Relaxed structures: amorphous Ta36Zr33Hf31 oxide

A learned potential made each cell by melting and quenching, and DFT then relaxed it at 0 K.

A cell of the glass, with its volume free (Hf10O70Ta12Zr10), relaxed in r2SCAN+rVV10:
102
Lattice="11.0525 0 0 0 11.0525 0 0 0 11.0525" pbc="T T T"
O 2.74 0.032 0.144
O 10.942 5.316 0.081
O 4.518 6.357 0.306
O 8.624 3.46 0.362
O 2.771 4.211 0.355
O 2.508 8.598 0.49
O 6.77 8.733 0.451
Hf 2.467 1.995 0.71
O 8.769 10.673 0.805
O 0.47 2.676 0.904
O 4.498 2.354 1.072
O 6.067 4.463 1.179
Zr 6.386 6.605 1.18
Zr 9.61 1.658 1.344
O 8.424 6.22 1.343
O 6.986 1.62 1.425
Hf 0.985 4.566 1.594
O 4.909 10.514 1.636
Ta 3.087 9.919 1.775
Hf 4.188 4.425 2.047
Ta 7.812 9.636 2.216
O 10.923 0.516 2.303
O 2.472 5.83 2.424
O 2.856 0.743 2.519
O 2.364 3.246 2.527
Hf 5.415 1.101 2.553
O 6.789 8.05 2.75
O 5.276 6.024 2.892
O 3.989 8.506 2.854
O 10.744 4.874 3.041
O 1.574 9.311 3.029
O 9.003 2.208 3.18
O 9.369 9.307 3.153
O 7.039 10.928 3.254
O 4.677 2.998 3.506
Zr 2.358 7.407 3.642
Hf 10.984 10.409 3.876
Zr 2.496 2.065 4.213
Ta 5.405 7.6 4.172
O 7.166 3.483 4.498
O 4.463 0.83 4.739
O 1.021 3.344 4.843
O 0.874 6.654 4.769
Ta 10.979 4.819 4.932
O 3.794 6.964 4.937
O 1.393 0.524 4.981
O 9.705 0.505 5.04
Ta 8.615 2.007 4.999
O 5.546 9.294 5.115
O 9.485 6.232 5.222
O 6.767 6.889 5.189
Zr 5.404 2.881 5.458
O 9.477 3.665 5.537
Zr 7.741 5.216 5.467
O 0.274 9.309 5.743
O 3.324 3.055 5.815
O 6.872 1.407 5.918
O 2.949 9.528 6.098
Ta 4.505 10.487 6.08
O 5.811 4.652 6.281
Hf 10.804 7.482 6.36
O 0.265 5.437 6.867
Zr 1.314 10.731 6.899
O 9.031 8.038 7.117
O 3.232 0.659 7.359
O 8.868 1.83 7.362
O 0.994 1.851 7.456
O 7.813 5.496 7.504
O 5.099 2.598 7.614
Hf 2.893 2.719 7.769
O 5.478 10.635 7.751
Zr 6.833 1.31 8.077
O 0.635 7.622 8.234
Zr 6.058 4.603 8.297
O 10.71 10.862 8.275
Ta 10.379 1.905 8.449
O 4.626 6.024 8.494
Ta 8.172 7.181 8.488
O 6.424 8.035 8.503
O 2.314 4.447 8.619
O 2.211 9.852 8.763
O 10.601 3.674 8.947
Hf 0.532 5.487 8.852
O 7.232 3.017 9.125
O 7.767 10.797 9.077
O 9.652 6.18 9.285
Hf 3.826 0.138 9.377
O 2.843 1.945 9.683
Ta 6.461 9.436 9.743
O 8.545 8.555 9.805
O 5.637 0.994 9.894
O 4.879 3.934 9.895
Ta 1.569 8.479 9.879
Ta 3.643 5.433 9.97
O 1.993 6.555 10.003
O 4.63 9.441 9.998
Hf 9.609 10.268 9.954
O 7.262 5.816 10.068
O 9.923 1.268 10.213
O 0.025 9.089 10.632
Zr 6.346 2.811 11.035
Ta 8.991 5.227 10.96

A cell of the glass, with its volume free (Hf10O67Ta10Zr11), relaxed in r2SCAN+rVV10:
98
Lattice="10.6953 0 0 0 10.6953 0 0 0 10.6953" pbc="T T T"
Zr 0.038 0.738 0.026
O 2.821 3.7 0.091
Hf 3.708 1.921 0.545
O 4.463 8.142 0.532
Hf 7.112 2.05 0.678
O 7.32 8.445 0.72
O 0.557 5.079 0.879
O 10.129 7.3 0.934
O 1.28 10.08 1.039
O 0.181 2.431 1.234
Hf 3.224 9.541 1.345
O 1.909 7.701 1.462
O 6.461 0.432 1.641
Zr 8.326 6.597 1.648
O 9.489 10.451 1.579
O 6.113 6.265 1.688
O 3.165 5.573 1.831
O 6.224 3.558 1.971
Zr 1.706 3.918 2.1
O 3.621 0.666 2.222
O 8.368 2.267 2.263
Hf 10.693 8.836 2.267
Ta 7.555 9.737 2.272
O 3.684 3.142 2.461
Ta 4.988 4.969 2.465
O 8.465 5.121 2.913
O 8.83 8.203 2.867
O 6.156 8.759 3.033
Zr 10.007 1.474 3.179
Ta 2.493 6.875 3.227
O 3.269 8.876 3.295
O 0.409 10.456 3.591
O 0.946 2.804 3.672
Hf 7.538 3.521 3.728
O 4.299 6.582 3.733
O 8.155 0.01 3.846
O 1.719 5.221 3.865
O 0.941 7.919 3.85
Hf 4.092 1.667 4.067
O 5.802 4.707 4.137
O 6.101 1.983 4.373
Zr 5.072 8.419 4.632
O 9.097 2.448 4.651
Zr 1.841 9.821 4.867
O 4.852 10.495 4.851
O 2.494 0.982 5.016
O 3.645 3.408 5.251
Hf 6.843 0.353 5.367
Zr 1.665 3.634 5.513
O 3.033 7.992 5.655
O 6.892 9.036 5.651
O 10.148 4.559 5.838
O 7.407 3.868 5.869
O 5.757 6.926 5.876
Zr 5.595 4.869 6.24
O 0.637 9.876 6.374
O 8.361 0.892 6.658
O 0.529 2.256 6.657
Zr 9.014 2.907 6.694
O 1.598 5.35 6.757
O 9.186 7.261 7.014
Ta 10.39 5.768 7.244
Zr 7.187 7.778 7.197
O 3.989 5.713 7.339
Ta 2.761 7.131 7.344
O 0.87 7.452 7.337
O 5.959 0.157 7.362
O 6.928 5.807 7.64
O 3.248 0.538 7.896
Zr 10.394 9.073 7.883
O 2.573 3.205 8.028
O 5.358 3.791 8.022
Ta 1.625 1.599 8.192
O 9.131 4.473 8.202
O 3.54 8.637 8.212
O 8.386 9.448 8.214
O 7.601 2.512 8.359
Ta 7.663 0.576 8.556
Ta 4.633 10.187 8.672
O 0.243 0.121 8.757
O 5.952 8.317 8.824
Hf 3.744 4.507 9.115
Hf 7.016 4.477 9.113
O 0.035 2.508 9.194
O 0.114 5.692 9.224
O 2.605 6.319 9.398
O 0.609 8.36 9.638
O 6.235 0.229 9.723
O 5.312 5.534 9.985
O 2.021 1.401 10.114
O 8.636 0.985 10.215
Hf 10.1 3.994 10.209
O 7.725 6.225 10.275
O 5.345 2.642 10.435
O 3.931 10.617 10.418
Ta 1.074 6.824 10.524
Ta 5.989 7.333 10.51
O 8.207 3.711 10.673

A cell of the glass, with its volume free (Hf10O70Ta12Zr10), relaxed in r2SCAN+rVV10:
102
Lattice="10.8752 0 0 0 10.8752 0 0 0 10.8752" pbc="T T T"
O 6.473 1.125 0.635
O 4.622 5.135 0.651
O 7.021 9.426 0.677
Hf 0.481 10.375 0.843
O 2.634 8.017 1.08
O 2.217 5.586 1.194
Hf 8.254 0.254 1.274
Ta 2.905 3.807 1.316
Ta 4.026 9.546 1.287
O 2.404 10.582 1.345
O 4.24 2.35 1.35
O 6.678 3.464 1.419
O 10.612 6 1.396
O 6.781 6.452 1.485
O 9.585 3.646 1.836
O 0.235 8.684 2.004
O 10.303 0.873 2.062
Ta 1.244 7.029 2.096
Ta 5.911 4.922 2.195
Ta 7.057 8.217 2.207
Ta 5.816 1.687 2.361
O 1.6 3.009 2.366
O 5.141 8.384 2.434
O 4.858 0.072 2.523
O 8.579 9.642 2.601
O 8.769 7.187 2.816
O 3.898 4.616 2.9
Ta 9.475 5.383 2.879
O 7.547 1.143 3.203
Zr 10.808 2.428 3.25
O 7.721 4.824 3.432
O 2.637 7.046 3.53
O 5.625 3.112 3.662
O 0.139 6.664 3.77
Zr 9.878 8.672 3.873
O 5.636 5.788 4.141
O 7.098 8.43 4.12
O 10.344 4.323 4.251
O 0.728 9.831 4.308
Ta 3.645 5.77 4.457
O 1.469 1.616 4.685
O 2.08 4.846 4.991
O 10.024 1.674 5.067
Zr 6.488 4.1 5.184
Hf 7.982 0.99 5.301
O 9.391 10.22 5.386
O 8.156 3.122 5.481
O 4.414 9.748 5.512
Ta 0.453 0.161 5.674
O 9.872 7.718 5.705
Hf 5.974 8.344 5.663
Zr 0.171 5.896 5.801
O 4.268 7.058 5.827
O 6.156 1.704 5.853
O 4.369 4.177 5.899
Zr 2.415 2.948 6.004
O 6.973 10.178 6.141
O 3.701 1.411 6.521
O 1.974 10.131 6.571
Ta 5.178 0.313 6.739
O 0.684 3.978 6.732
Hf 3.162 8.517 6.749
Hf 9.731 3.142 6.779
O 1.476 7.138 6.843
O 7.417 7.574 6.786
O 9.367 5.176 6.867
Hf 8.829 9.022 7.074
O 6.488 4.946 7.195
O 8.707 1.34 7.258
O 1.019 1.561 7.295
O 5.043 9.052 7.701
O 10.564 10.213 7.685
O 2.886 3.662 7.902
Ta 4.694 4.469 7.912
Zr 7.953 6.191 8.34
O 9.614 7.524 8.372
O 5.627 0.552 8.574
O 2.609 8.73 8.624
Zr 1.653 10.588 8.626
O 7.972 9.973 8.706
O 10.058 2.884 8.806
O 4.265 6.033 8.753
Zr 0.751 7.616 8.826
Zr 9.371 0.657 9.094
Hf 1.418 2.754 9.101
O 5.411 3.247 9.09
O 2.92 1.153 9.171
O 6.898 7.44 9.356
Hf 6.1 9.277 9.531
O 1.691 6.272 9.726
O 0.516 0.94 9.946
O 8.63 4.99 9.918
O 0.789 9.245 10.057
Zr 4.641 1.693 10.162
O 2.985 3.261 10.379
Hf 3.543 6.58 10.607
O 4.606 10.52 10.642
O 8.752 1.883 10.709
Ta 9.568 3.611 10.713
O 0.553 3.729 10.687
O 4.724 8.174 10.699
O 9.463 10.317 10.823

A cell of the glass, with its volume free (Hf10O67Ta10Zr11), relaxed in r2SCAN+rVV10:
98
Lattice="10.6312 0 0 0 10.6312 0 0 0 10.6312" pbc="T T T"
O 8.65 6.006 0.13
O 6.545 7.411 0.132
Hf 7.751 0.9 0.224
O 6.833 9.78 0.402
O 9.511 9.43 0.731
O 4.855 4.994 0.83
Ta 6.769 5.658 0.947
O 4.078 7.609 0.94
O 9.428 1.504 1.174
O 1.304 1.992 1.199
O 3.803 2.603 1.244
O 2.191 5.479 1.174
O 2.023 9.659 1.163
O 6.527 2.101 1.345
Zr 10.594 5.564 1.331
O 0.475 7.644 1.435
O 4.635 10.186 1.526
Ta 5.739 8.647 1.611
Hf 3.055 0.724 1.937
O 7.543 4.419 2.204
Zr 2.456 7.679 2.194
Ta 3.648 4.297 2.399
O 6.156 6.629 2.509
O 7.479 8.846 2.601
O 9.214 6.51 2.712
Zr 9.387 8.63 2.655
Hf 10.56 1.927 2.857
O 10.608 4.254 2.873
Ta 6.834 2.61 3.188
O 3.765 6.032 3.244
O 1.572 0.775 3.284
O 5.169 3.637 3.281
O 9.632 0.088 3.392
O 8.716 2.713 3.524
O 2.402 3.582 3.604
O 5.12 8.668 3.563
O 1.351 6.641 3.666
O 2.418 8.949 3.712
O 4.009 0.752 3.854
Zr 8.589 4.997 3.906
O 6.689 0.952 3.992
Hf 5.224 6.782 4.477
O 10.32 8.48 4.511
Hf 1.167 4.887 4.633
O 7.073 3.815 4.914
Zr 5.579 10.171 4.863
O 7.345 6.433 5.001
Hf 2.4 0.879 5.111
O 0.381 1.923 5.071
Ta 1.531 8.109 5.202
O 9.913 4.532 5.328
Zr 9.782 10.403 5.327
O 3.459 7.467 5.491
O 7.928 9.398 5.534
O 1.143 10.061 5.78
O 4.976 5.298 5.924
O 1.054 6.401 6.057
O 5.655 8.233 6.084
O 3.871 10.25 6.141
O 1.626 3.903 6.331
Ta 7.768 7.707 6.525
Ta 6.461 4.429 6.617
O 3.276 1.962 6.684
Hf 10.305 3.058 6.71
O 6.161 0.512 6.763
O 9.35 1.136 6.812
O 9.545 7.634 6.899
Ta 3.966 8.344 7.25
O 8.293 3.38 7.312
O 2.026 8.305 7.26
O 5.744 2.933 7.515
O 7.363 5.777 7.614
Ta 4.53 0.896 7.785
Zr 7.645 1.464 7.853
Hf 2.605 3.518 8.041
O 10.121 5.067 7.983
Zr 0.616 6.778 8.052
O 7.135 8.352 8.164
O 0.82 2.631 8.416
O 4.346 7.074 8.516
O 4.212 9.845 8.542
O 1.953 5.362 8.755
O 8.313 10.545 9.12
O 3.6 1.948 9.166
O 4.107 4.401 9.171
Zr 8.723 4.492 9.257
O 10.06 7.984 9.346
O 6.115 1.365 9.42
O 8.71 2.37 9.545
O 0.653 0.108 9.671
O 1.88 7.659 9.814
Zr 8.092 8.571 9.832
Hf 3.395 6.155 10.048
O 6.784 4.289 10.096
Hf 0.12 1.989 10.267
Zr 5.093 3.004 10.28
Ta 0.69 9.068 10.495
O 10.36 4.092 10.59

A cell of the glass, with its volume free (Hf10O70Ta12Zr10), relaxed in r2SCAN+rVV10:
102
Lattice="10.941 0 0 0 10.941 0 0 0 10.941" pbc="T T T"
Ta 4.188 0.654 0.265
O 3.678 2.785 0.332
O 10.579 5.053 0.499
O 7.816 0.557 0.633
Ta 10.85 3.05 0.752
Hf 3.412 8.24 0.911
Ta 7.223 2.317 1.121
Ta 3.215 4.539 1.118
Zr 1.007 10.607 1.113
O 2.388 6.32 1.177
O 1.373 8.613 1.238
O 9.04 2.966 1.271
Zr 0.228 6.898 1.315
O 6.485 8.564 1.278
O 5.019 5.048 1.362
Ta 6.194 6.563 1.359
O 5.402 1.275 1.582
O 3.276 10.245 1.744
O 0.862 1.716 1.817
O 10.023 10.644 1.801
O 9.424 7.876 1.865
Zr 8.205 9.571 1.853
O 1.326 4.043 1.989
O 4.567 7.373 2.5
O 7.315 6.057 2.717
O 6.771 3.02 2.801
O 3.521 3.776 2.965
O 0.124 6.583 3.334
O 0.995 10.524 3.416
O 8.236 0.119 3.505
O 3.002 1.448 3.495
Zr 5.045 2.397 3.546
Ta 1.712 2.812 3.471
O 7.533 8.654 3.638
Ta 10.255 0.396 3.712
Zr 8.864 6.979 3.695
Zr 3.346 10.369 3.887
O 10.794 2.148 4.02
O 2.529 8.45 4.021
O 5.249 0.477 4.166
Hf 4.231 7.28 4.49
O 9.968 8.33 4.855
O 4.863 9.131 4.935
Hf 6.802 10.16 4.863
O 8.925 5.491 5.011
Hf 0.943 7.535 4.978
O 1.865 3.492 5.178
O 2.624 6.274 5.247
O 5.359 3.319 5.275
O 5.547 6.111 5.454
O 9.906 10.905 5.548
O 2.586 10.679 5.71
O 0.243 5.917 6.024
O 7.43 0.811 6.329
O 9.301 3.049 6.314
O 7.522 9.093 6.298
Ta 5.685 4.601 6.573
Hf 1.964 4.89 6.631
Ta 9.565 4.945 6.704
Hf 9.385 8.779 6.733
Ta 9.429 1.289 6.941
O 0.636 8.484 6.951
O 7.511 4.893 7.068
Ta 3.514 9.944 7.116
O 5.13 10.874 7.199
O 3.91 4.957 7.31
O 3.669 8.091 7.305
O 9.029 6.97 7.504
O 0.234 1.418 7.553
O 0.347 4.154 7.628
O 5.808 2.82 7.791
Ta 6.49 1.037 8.022
O 9.518 10.311 8.037
O 1.876 6.206 8.347
O 2.989 2.648 8.424
O 2.318 10.467 8.435
O 8.382 1.605 8.592
O 6.321 7.684 8.556
O 9.321 4.949 8.846
O 5.706 5.186 8.789
Hf 7.559 6.084 8.823
Zr 3.993 6.634 8.875
Zr 1.07 8.597 8.967
Zr 1.482 1.637 9.063
O 7.008 10.537 9.17
Hf 4.637 3.404 9.435
Zr 0.302 5.258 9.413
O 5.036 1.259 9.615
O 2.773 8.106 9.895
Hf 9.135 10.913 9.933
O 3.466 4.992 10.124
O 0.073 7.212 10.092
Hf 6.461 8.844 10.147
O 1.094 3.463 10.178
O 0.154 10.011 10.178
O 10.52 1.533 10.465
O 6.457 3.211 10.661
O 4.89 7.25 10.733
O 8.447 9.165 10.678
O 4.71 9.833 10.668
O 2.304 0.668 10.751
O 7.387 6.428 10.808
